Relaxed crystal structures

Bi2SnSe4 (R-3m), relaxed in optB86b-vdW:
{"group": "R-3m", "cell": {"a": 4.187, "c": 39.346}, "sites": [["Bi", "6c", 0, 0, 0.4276], ["Sn", "3a", 0, 0, 0], ["Se", "6c", 0, 0, 0.1339], ["Se", "6c", 0, 0, 0.2885]]}
